Relaxed structures: YAlCO

In YAlCO, every Al atom was replaced by Sc, Ga or In. Each began in the structure of YAlCO, and the atoms and the lattice relaxed within its symmetry.

YAlCO (P63mc), relaxed in PBEsol (VASP):
{"group": "P6_3mc", "cell": {"a": 3.425, "c": 10.397}, "sites": [["Al", "2a", 0, 0, 0.2193], ["C", "2b", "1/3", "2/3", 0.648], ["O", "2a", 0, 0, 0.393], ["Y", "2b", "1/3", "2/3", 0.9993]]}

YAlCO (P63mc), relaxed in AM05 (Quantum ESPRESSO):
{"group": "P6_3mc", "cell": {"a": 3.428, "c": 10.417}, "sites": [["Al", "2a", 0, 0, 0.2191], ["C", "2b", "1/3", "2/3", 0.6479], ["O", "2a", 0, 0, 0.393], ["Y", "2b", "1/3", "2/3", 0.9997]]}

YAlCO (P63mc), relaxed in OFR2 (VASP):
{"group": "P6_3mc", "cell": {"a": 3.432, "c": 10.403}, "sites": [["Al", "2a", 0, 0, 0.2195], ["C", "2b", "1/3", "2/3", 0.6483], ["O", "2a", 0, 0, 0.393], ["Y", "2b", "1/3", "2/3", 0.9989]]}

YAlCO (P63mc), relaxed in revTPSS (VASP):
{"group": "P6_3mc", "cell": {"a": 3.443, "c": 10.445}, "sites": [["Al", "2a", 0, 0, 0.2193], ["C", "2b", "1/3", "2/3", 0.6487], ["O", "2a", 0, 0, 0.3923], ["Y", "2b", "1/3", "2/3", 0.9994]]}

YScCO (P63mc), relaxed in PBEsol (VASP):
{"group": "P6_3mc", "cell": {"a": 3.515, "c": 11.268}, "sites": [["C", "2b", "1/3", "2/3", 0.6373], ["O", "2a", 0, 0, 0.404], ["Sc", "2a", 0, 0, 0.2225], ["Y", "2b", "1/3", "2/3", 0.9959]]}

YScCO (P63mc), relaxed in AM05 (Quantum ESPRESSO):
{"group": "P6_3mc", "cell": {"a": 3.517, "c": 11.287}, "sites": [["C", "2b", "1/3", "2/3", 0.6374], ["O", "2a", 0, 0, 0.4036], ["Sc", "2a", 0, 0, 0.2224], ["Y", "2b", "1/3", "2/3", 0.9963]]}

YGaCO (P63mc), relaxed in PBEsol (VASP):
{"group": "P6_3mc", "cell": {"a": 3.454, "c": 10.419}, "sites": [["C", "2b", "1/3", "2/3", 0.6476], ["Ga", "2a", 0, 0, 0.2142], ["O", "2a", 0, 0, 0.3989], ["Y", "2b", "1/3", "2/3", 0.999]]}

YGaCO (P63mc), relaxed in AM05 (Quantum ESPRESSO):
{"group": "P6_3mc", "cell": {"a": 3.456, "c": 10.44}, "sites": [["C", "2b", "1/3", "2/3", 0.6475], ["Ga", "2a", 0, 0, 0.214], ["O", "2a", 0, 0, 0.3988], ["Y", "2b", "1/3", "2/3", 0.9994]]}

YInCO (P63mc), relaxed in PBEsol (VASP):
{"group": "P6_3mc", "cell": {"a": 3.583, "c": 11.072}, "sites": [["C", "2b", "1/3", "2/3", 0.6338], ["In", "2a", 0, 0, 0.2157], ["O", "2a", 0, 0, 0.4106], ["Y", "2b", "1/3", "2/3", 0.9996]]}

YInCO (P63mc), relaxed in AM05 (Quantum ESPRESSO):
{"group": "P6_3mc", "cell": {"a": 3.581, "c": 11.07}, "sites": [["C", "2b", "1/3", "2/3", 0.634], ["In", "2a", 0, 0, 0.2157], ["O", "2a", 0, 0, 0.4099], ["Y", "2b", "1/3", "2/3", 0]]}

YInCO (P63mc), relaxed in OFR2 (VASP):
{"group": "P6_3mc", "cell": {"a": 3.59, "c": 11.104}, "sites": [["C", "2b", "1/3", "2/3", 0.6334], ["In", "2a", 0, 0, 0.2164], ["O", "2a", 0, 0, 0.4106], ["Y", "2b", "1/3", "2/3", 0.9994]]}

YInCO (P63mc), relaxed in revTPSS (VASP):
{"group": "P6_3mc", "cell": {"a": 3.609, "c": 11.154}, "sites": [["C", "2b", "1/3", "2/3", 0.6331], ["In", "2a", 0, 0, 0.2158], ["O", "2a", 0, 0, 0.411], ["Y", "2b", "1/3", "2/3", 0.9997]]}

YScCO (P63mc), held on the lattice of YAlCO, relaxed in r2SCAN (VASP):
{"group": "P6_3mc", "cell": {"a": 3.438, "c": 10.45}, "sites": [["C", "2b", "1/3", "2/3", 0.6394], ["O", "2a", 0, 0, 0.4075], ["Sc", "2a", 0, 0, 0.2206], ["Y", "2b", "1/3", "2/3", 0.9922]]}

YScCO (P63mc), held on the lattice of YAlCO, relaxed in PBEsol (VASP):
{"group": "P6_3mc", "cell": {"a": 3.425, "c": 10.397}, "sites": [["C", "2b", "1/3", "2/3", 0.6391], ["O", "2a", 0, 0, 0.4078], ["Sc", "2a", 0, 0, 0.2209], ["Y", "2b", "1/3", "2/3", 0.9919]]}

YScCO (P63mc), held on the lattice of YAlCO, relaxed in AM05 (Quantum ESPRESSO):
{"group": "P6_3mc", "cell": {"a": 3.428, "c": 10.416}, "sites": [["C", "2b", "1/3", "2/3", 0.6392], ["O", "2a", 0, 0, 0.4074], ["Sc", "2a", 0, 0, 0.2209], ["Y", "2b", "1/3", "2/3", 0.9922]]}
